Relaxed crystal structures

Cr5HfNb6Se18 (P-31m), relaxed in r2SCAN:
{"group": "P-31m", "cell": {"a": 6.116, "c": 19.073}, "sites": [["Hf", "1a", 0, 0, 0], ["Cr", "2c", "1/3", "2/3", 0], ["Cr", "2e", 0, 0, 0.1637], ["Cr", "1b", 0, 0, 0.5], ["Nb", "2e", 0, 0, 0.3332], ["Nb", "4h", "1/3", "2/3", 0.3333], ["Se", "6k", 0.3473, 0, 0.0828], ["Se", "6k", 0.6646, 0, 0.2469], ["Se", "6k", 0.6649, 0, 0.4198]]}
